Relaxed structures from a DFT study of Co(CH3NC(CH3)NCH2)(Me-amd) adsorbed on Al/Co-terminated CoAl(110)

They can include metastable forms and reference structures, such as a clean host or a free molecule. Learned potentials proposed many of the starting structures, and made any amorphous part.

A slab (Al56C8Co57H17N4), relaxed in rev-vdW-DF2 with the first 56 atoms held:
142
Lattice="13.9062 0 0 -4.6354 11.472 0 0 0 25" pbc="T T F"
Al 0 0 6
Al 6.953 0 6
Co 4.635 0.819 6
Co 11.589 0.819 6
Al 2.318 1.639 6
Al 9.271 1.639 6
Co 0 2.458 6
Co 6.953 2.458 6
Al 4.635 3.278 6
Al 11.589 3.278 6
Co 2.318 4.097 6
Co 9.271 4.097 6
Al 0 4.917 6
Al 6.953 4.917 6
Co -2.318 5.736 6
Co 4.635 5.736 6
Al 2.318 6.555 6
Al 9.271 6.555 6
Co 0 7.375 6
Co 6.953 7.375 6
Al -2.318 8.194 6
Al 4.635 8.194 6
Co 2.318 9.014 6
Co 9.271 9.014 6
Al 0 9.833 6
Al 6.953 9.833 6
Co -2.318 10.653 6
Co 4.635 10.653 6
Al 3.477 0 8.007
Al 10.43 0 8.007
Co 1.159 0.819 8.007
Co 8.112 0.819 8.007
Al 5.794 1.639 8.007
Al 12.747 1.639 8.007
Co 3.477 2.458 8.007
Co 10.43 2.458 8.007
Al 1.159 3.278 8.007
Al 8.112 3.278 8.007
Co -1.159 4.097 8.007
Co 5.794 4.097 8.007
Al 3.477 4.917 8.007
Al 10.43 4.917 8.007
Co 1.159 5.736 8.007
Co 8.112 5.736 8.007
Al -1.159 6.555 8.007
Al 5.794 6.555 8.007
Co 3.477 7.375 8.007
Co 10.43 7.375 8.007
Al 1.159 8.194 8.007
Al 8.112 8.194 8.007
Co -1.159 9.014 8.007
Co 5.794 9.014 8.007
Al -3.477 9.833 8.007
Al 3.477 9.833 8.007
Co 1.159 10.653 8.007
Co 8.112 10.653 8.007
Al 13.901 0 10.013
Co 4.615 0.84 10.018
Co 11.592 0.823 9.992
Al 9.284 1.639 10.002
Co 0.001 2.455 9.978
Co 6.95 2.476 9.991
Al 4.639 3.263 10.04
Al 11.594 3.278 10.008
Co 2.308 4.088 10.003
Co 9.285 4.102 9.975
Al -0.01 4.925 10.013
Al 6.974 4.917 10.039
Co -2.317 5.734 9.985
Co 4.673 5.73 10.035
Al 2.319 6.564 10.009
Al 9.278 6.564 9.992
Co 0.001 7.369 9.998
Co 6.937 7.369 10.023
Al -2.327 8.196 10.005
Co 2.329 8.986 10.022
Co 9.267 9.018 9.989
Al -0.018 9.839 9.999
Al 6.952 9.836 10.008
Co 4.636 10.644 9.988
Co -2.331 10.658 9.993
Al 2.326 11.468 9.998
Al 2.323 1.634 10.058
Al 4.626 8.178 10.059
Co 8.137 0.843 11.922
Co 10.445 2.464 11.936
Co -1.164 4.101 11.932
Al 3.449 4.898 11.893
Co 8.197 5.757 11.917
Co 10.421 7.374 11.932
Co -1.2 9.018 11.928
Co 5.785 9.062 11.931
Co 1.139 10.654 11.912
Co 8.099 10.66 11.94
Co 1.126 0.801 11.958
Al 5.858 1.558 12.017
Al 1.114 3.255 12.014
Al 8.164 3.285 12.044
Co 1.161 5.79 12.005
Al 10.434 0.023 12.139
Al 12.735 1.64 12.144
Co 5.815 4.045 12.066
Al 10.456 4.916 12.134
Al -1.198 6.573 12.097
Al 8.135 8.222 12.107
Al 1.065 8.282 12.056
Al -3.501 9.823 12.148
Al 3.446 9.903 12.08
Al -1.188 11.44 12.101
Co 3.586 2.456 12.219
Al 5.905 6.544 12.202
Co 3.383 7.425 12.231
C 1.906 6.796 13.692
H 1.279 5.832 13.787
C 4.584 2.583 14.05
N 3.417 3.365 13.997
N 5.661 3.573 13.958
Co 4.434 5.031 13.977
N 3.267 6.505 13.994
N 5.459 6.74 14.119
C 4.228 7.512 14.136
H 1.457 7.561 14.351
H 1.479 3.758 14.711
H 7.333 2.519 14.759
H 7.45 4.293 14.761
H 3.857 0.765 14.947
H 5.621 0.865 14.861
H 1.992 2.067 14.911
C 6.762 3.453 14.918
H 7.369 6.439 14.912
H 4.798 9.435 14.932
C 4.709 1.452 15.041
C 2.335 3.113 14.954
H 3.054 9.114 14.972
C 4.044 8.653 15.098
C 6.456 7 15.158
H 6.734 8.067 15.186
H 2.675 3.355 15.977
H 6.395 3.473 15.959
H 4.736 1.841 16.075
H 4.134 8.29 16.138
H 6.105 6.695 16.16

A slab (Al56C8Co57H17N4, net moment 2.2 μB), relaxed in rev-vdW-DF2 with the first 56 atoms held:
142
Lattice="13.9062 0 0 -4.6354 11.472 0 0 0 25" pbc="T T F"
Al 0 0 6
Al 6.953 0 6
Co 4.635 0.819 6
Co 11.589 0.819 6
Al 2.318 1.639 6
Al 9.271 1.639 6
Co 0 2.458 6
Co 6.953 2.458 6
Al 4.635 3.278 6
Al 11.589 3.278 6
Co 2.318 4.097 6
Co 9.271 4.097 6
Al 0 4.917 6
Al 6.953 4.917 6
Co -2.318 5.736 6
Co 4.635 5.736 6
Al 2.318 6.555 6
Al 9.271 6.555 6
Co 0 7.375 6
Co 6.953 7.375 6
Al -2.318 8.194 6
Al 4.635 8.194 6
Co 2.318 9.014 6
Co 9.271 9.014 6
Al 0 9.833 6
Al 6.953 9.833 6
Co -2.318 10.653 6
Co 4.635 10.653 6
Al 3.477 0 8.007
Al 10.43 0 8.007
Co 1.159 0.819 8.007
Co 8.112 0.819 8.007
Al 5.794 1.639 8.007
Al 12.747 1.639 8.007
Co 3.477 2.458 8.007
Co 10.43 2.458 8.007
Al 1.159 3.278 8.007
Al 8.112 3.278 8.007
Co -1.159 4.097 8.007
Co 5.794 4.097 8.007
Al 3.477 4.917 8.007
Al 10.43 4.917 8.007
Co 1.159 5.736 8.007
Co 8.112 5.736 8.007
Al -1.159 6.555 8.007
Al 5.794 6.555 8.007
Co 3.477 7.375 8.007
Co 10.43 7.375 8.007
Al 1.159 8.194 8.007
Al 8.112 8.194 8.007
Co -1.159 9.014 8.007
Co 5.794 9.014 8.007
Al -3.477 9.833 8.007
Al 3.477 9.833 8.007
Co 1.159 10.653 8.007
Co 8.112 10.653 8.007
Al 0.007 0.004 10.002
Co 4.631 0.817 9.98
Co 11.582 0.828 10.018
Al 2.315 1.639 10.006
Co 0.007 2.465 9.989
Co 6.972 2.457 10.042
Al 4.624 3.28 10.009
Al 11.62 3.296 9.957
Co 2.313 4.096 9.989
Co 9.267 4.086 10.027
Al 0.005 4.924 10.01
Al 6.957 4.91 10.012
Co 4.635 5.728 9.995
Co -2.314 5.753 9.974
Al 2.307 6.556 10.005
Al 9.261 6.552 10.039
Co -0.007 7.376 9.993
Co 6.964 7.353 10.019
Al -2.323 8.2 10.013
Al 4.619 8.199 10
Co 2.301 9.017 9.988
Co 9.272 9.005 9.994
Al -0.012 9.83 10.011
Al 6.957 9.835 10.006
Co -2.318 10.656 9.991
Co 4.634 10.675 10.04
Al 2.323 11.47 10.044
Al 9.271 1.616 10.054
Co 1.167 0.831 11.936
Co 3.441 2.462 11.928
Co 10.536 2.526 11.91
Co -1.156 4.104 11.917
Co 1.148 5.749 11.938
Co 3.429 7.372 11.933
Co -1.178 9.014 11.943
Co 5.785 9.029 11.909
Co 1.115 10.642 11.936
Co 8.134 10.661 11.907
Al 5.733 1.652 12.012
Co 5.752 4.172 11.995
Al 10.474 4.965 12.007
Co 10.432 7.395 11.952
Al 3.454 -0.001 12.136
Al 12.79 1.638 12.099
Al 8.173 3.2 12.122
Al 1.144 3.29 12.134
Al 3.433 4.934 12.105
Co 7.984 5.706 12.086
Al -1.156 6.565 12.136
Al 5.709 6.654 12.06
Al 1.129 8.193 12.143
Al 8.102 8.211 12.117
Al 3.448 9.784 12.07
Al -3.477 9.851 12.135
Co 8.05 0.77 12.194
Al 5.818 11.454 12.246
H 5.861 4.171 13.639
C 6.713 5.039 13.579
N 7.994 4.438 13.677
Co 9.625 1.962 13.895
N 8.083 0.658 14.178
N 10.3 0.01 14.26
H 6.433 5.714 14.406
H 7.742 11.3 14.406
H 6.322 1.777 14.464
C 8.874 4.588 14.742
H 6.177 0.062 14.911
C 9.118 0.157 14.925
C 6.851 0.936 14.932
N 9.675 3.566 14.953
C 6.856 11.133 15.04
H 8.177 6.576 15.183
H 6.847 10.063 15.305
H 9.916 6.341 15.395
C 8.932 5.86 15.53
H 11.462 4.521 15.597
C 10.763 3.731 15.922
H 11.585 0.271 15.954
H 7.063 1.22 15.975
H 11.325 2.793 15.99
C 4.298 11.157 16.341
H 3.344 10.62 16.437
H 8.795 5.676 16.608
H 5.102 10.469 16.623
H 10.377 3.989 16.922
H 8.927 0.513 17.066

A slab (Al56C8Co57H17N4), relaxed in rev-vdW-DF2 with the first 56 atoms held:
142
Lattice="13.9062 0 0 -4.6354 11.472 0 0 0 25" pbc="T T F"
Al 0 0 6
Al 6.953 0 6
Co 4.635 0.819 6
Co 11.589 0.819 6
Al 2.318 1.639 6
Al 9.271 1.639 6
Co 0 2.458 6
Co 6.953 2.458 6
Al 4.635 3.278 6
Al 11.589 3.278 6
Co 2.318 4.097 6
Co 9.271 4.097 6
Al 0 4.917 6
Al 6.953 4.917 6
Co -2.318 5.736 6
Co 4.635 5.736 6
Al 2.318 6.555 6
Al 9.271 6.555 6
Co 0 7.375 6
Co 6.953 7.375 6
Al -2.318 8.194 6
Al 4.635 8.194 6
Co 2.318 9.014 6
Co 9.271 9.014 6
Al 0 9.833 6
Al 6.953 9.833 6
Co -2.318 10.653 6
Co 4.635 10.653 6
Al 3.477 0 8.007
Al 10.43 0 8.007
Co 1.159 0.819 8.007
Co 8.112 0.819 8.007
Al 5.794 1.639 8.007
Al 12.747 1.639 8.007
Co 3.477 2.458 8.007
Co 10.43 2.458 8.007
Al 1.159 3.278 8.007
Al 8.112 3.278 8.007
Co -1.159 4.097 8.007
Co 5.794 4.097 8.007
Al 3.477 4.917 8.007
Al 10.43 4.917 8.007
Co 1.159 5.736 8.007
Co 8.112 5.736 8.007
Al -1.159 6.555 8.007
Al 5.794 6.555 8.007
Co 3.477 7.375 8.007
Co 10.43 7.375 8.007
Al 1.159 8.194 8.007
Al 8.112 8.194 8.007
Co -1.159 9.014 8.007
Co 5.794 9.014 8.007
Al -3.477 9.833 8.007
Al 3.477 9.833 8.007
Co 1.159 10.653 8.007
Co 8.112 10.653 8.007
Al -0.001 0.002 10.013
Co 4.619 0.836 10.014
Co 11.592 0.824 9.992
Al 9.281 1.637 10.002
Co 0.004 2.458 9.985
Co 6.948 2.474 9.993
Al 4.637 3.265 10.047
Al 11.592 3.278 10.012
Co 2.305 4.091 9.997
Co 9.28 4.101 9.977
Al -0.019 4.922 10.016
Al 6.964 4.916 10.045
Co 4.667 5.727 10.034
Co 11.588 5.734 9.991
Al 2.308 6.566 10.017
Al 9.276 6.562 10
Co -0.007 7.367 9.983
Co 6.943 7.367 10.021
Al -2.325 8.195 10.005
Co 2.334 8.993 10.002
Co 9.271 9.016 9.99
Al -0.012 9.833 9.998
Al 6.961 9.838 10.006
Co 4.643 10.646 9.987
Co -2.329 10.66 9.988
Al 2.329 11.462 10
Al 2.327 1.639 10.06
Al 4.635 8.181 10.05
Co 8.14 0.829 11.922
Co 10.437 2.458 11.934
Co -1.169 4.096 11.943
Al 3.424 4.926 11.9
Co 8.179 5.756 11.927
Co 10.434 7.373 11.935
Co -1.19 9.011 11.922
Co 5.813 9.066 11.92
Co 1.146 10.632 11.915
Co 8.112 10.662 11.941
Co 1.133 0.807 11.955
Al 5.862 1.545 12.013
Al 1.123 3.282 12.032
Al 8.156 3.278 12.044
Co 1.148 5.801 12.02
Al 10.44 0.018 12.142
Al 12.737 1.639 12.137
Co 5.804 4.042 12.084
Al 10.449 4.916 12.13
Al -1.174 6.564 12.12
Co 3.421 7.432 12.108
Al 1.083 8.241 12.054
Al 8.139 8.217 12.117
Al -3.491 9.825 12.145
Al 3.463 9.877 12.089
Al -1.183 11.431 12.089
Co 3.591 2.435 12.222
Al 5.871 6.558 12.213
N 3.111 6.316 13.848
C 1.666 6.298 13.934
N 3.438 3.224 14.036
N 5.676 3.522 13.973
Co 4.39 4.925 13.98
C 4.634 2.494 14.059
N 5.292 6.686 14.089
C 3.99 7.375 14.071
H 1.289 7.232 14.389
H 1.337 5.461 14.565
H 1.466 3.465 14.729
H 5.753 0.802 14.823
H 7.387 2.518 14.762
H 7.439 4.298 14.781
H 3.998 0.616 14.909
H 2.093 1.816 14.901
C 6.783 3.43 14.929
H 2.691 8.864 14.932
C 4.815 1.34 15.017
C 2.364 2.88 14.972
H 7.161 6.467 14.996
H 4.416 9.267 15.014
C 3.693 8.442 15.089
C 6.216 6.997 15.182
H 6.452 8.075 15.21
H 2.672 3.122 16.005
H 6.416 3.426 15.97
H 4.826 1.705 16.061
H 3.739 8.023 16.111
H 5.821 6.692 16.167

A slab (Al56C8Co57H17N4, net moment 3.5 μB), relaxed in rev-vdW-DF2 with the first 56 atoms held:
142
Lattice="13.9062 0 0 -4.6354 11.472 0 0 0 25" pbc="T T F"
Al 0 0 6
Al 6.953 0 6
Co 4.635 0.819 6
Co 11.589 0.819 6
Al 2.318 1.639 6
Al 9.271 1.639 6
Co 0 2.458 6
Co 6.953 2.458 6
Al 4.635 3.278 6
Al 11.589 3.278 6
Co 2.318 4.097 6
Co 9.271 4.097 6
Al 0 4.917 6
Al 6.953 4.917 6
Co -2.318 5.736 6
Co 4.635 5.736 6
Al 2.318 6.555 6
Al 9.271 6.555 6
Co 0 7.375 6
Co 6.953 7.375 6
Al -2.318 8.194 6
Al 4.635 8.194 6
Co 2.318 9.014 6
Co 9.271 9.014 6
Al 0 9.833 6
Al 6.953 9.833 6
Co -2.318 10.653 6
Co 4.635 10.653 6
Al 3.477 0 8.007
Al 10.43 0 8.007
Co 1.159 0.819 8.007
Co 8.112 0.819 8.007
Al 5.794 1.639 8.007
Al 12.747 1.639 8.007
Co 3.477 2.458 8.007
Co 10.43 2.458 8.007
Al 1.159 3.278 8.007
Al 8.112 3.278 8.007
Co -1.159 4.097 8.007
Co 5.794 4.097 8.007
Al 3.477 4.917 8.007
Al 10.43 4.917 8.007
Co 1.159 5.736 8.007
Co 8.112 5.736 8.007
Al -1.159 6.555 8.007
Al 5.794 6.555 8.007
Co 3.477 7.375 8.007
Co 10.43 7.375 8.007
Al 1.159 8.194 8.007
Al 8.112 8.194 8.007
Co -1.159 9.014 8.007
Co 5.794 9.014 8.007
Al -3.477 9.833 8.007
Al 3.477 9.833 8.007
Co 1.159 10.653 8.007
Co 8.112 10.653 8.007
Al 11.554 3.252 9.944
Al 6.953 0.011 10.004
Al 13.894 0.008 10.007
Co 4.639 0.826 9.985
Co 11.578 0.816 9.992
Al 2.316 1.64 9.992
Al 9.259 1.637 10.014
Co -0.014 2.469 9.993
Co 6.955 2.469 9.994
Al 4.647 3.282 10.015
Co 2.323 4.119 10.041
Co 9.253 4.101 9.975
Al 0.026 4.912 10.047
Al 6.952 4.928 10.004
Co -2.3 5.735 10.032
Co 4.622 5.746 10.018
Al 2.315 6.554 10.035
Al 9.283 6.563 10.041
Co 6.964 7.379 9.993
Al -2.31 8.184 10.015
Al 4.648 8.207 10.007
Co 2.318 9.015 9.992
Co 9.286 8.992 10.021
Al 0.001 9.846 10.012
Al 6.954 9.833 10.002
Co -2.313 10.643 9.993
Co 4.634 10.658 9.988
Co -0.004 7.351 10.061
Co 1.16 0.846 11.918
Co 8.086 0.835 11.94
Co 3.457 2.461 11.911
Co 10.436 2.463 11.917
Co -1.282 4.005 11.899
Co 5.829 4.131 11.939
Co 3.469 7.456 11.923
Co 5.813 9.052 11.932
Co 8.062 10.65 11.934
Co 1.163 10.708 11.929
Al 10.367 4.898 12.013
Co 8.096 5.737 11.95
Co -1.232 9.095 12
Al 10.404 0.026 12.143
Al 3.466 0.051 12.104
Al 12.749 1.592 12.137
Al 5.78 1.684 12.131
Al 1.136 3.252 12.085
Al 8.116 3.272 12.142
Al 5.806 6.587 12.087
Co 10.511 7.483 12.089
Al 8.111 8.201 12.136
Al 1.128 8.283 12.054
Al -3.561 9.943 12.064
Al 3.481 9.884 12.102
Al 3.551 4.872 12.18
Co 1.28 5.813 12.188
Al -1.061 6.463 12.156
C -2.353 8.454 13.583
H -1.255 8.979 13.643
N -2.192 7.049 13.669
Co -0.333 4.643 13.797
N 2.506 5.528 13.849
H 3.583 7.417 13.768
H -2.897 8.93 14.416
C 3.036 6.745 14.487
C 11.327 6.249 14.734
N 1.185 3.864 14.783
C 2.331 4.493 14.773
N -1.863 5.161 14.91
H 2.222 7.339 14.936
H 1.838 1.9 15.28
H 0.088 2.156 15.3
H 3.792 6.524 15.26
H 9.692 7.552 15.256
H 3.697 2.987 15.39
H 4.4 4.607 15.399
H 9.344 5.826 15.41
C 1.05 2.624 15.547
H 10.544 3.837 15.638
C 3.487 4.044 15.622
C 10.125 6.591 15.559
H 12.221 3.308 15.876
C 11.561 4.182 15.886
H 1.089 2.821 16.631
H 10.367 6.618 16.633
H 3.263 4.112 16.699
H 11.555 4.602 16.906
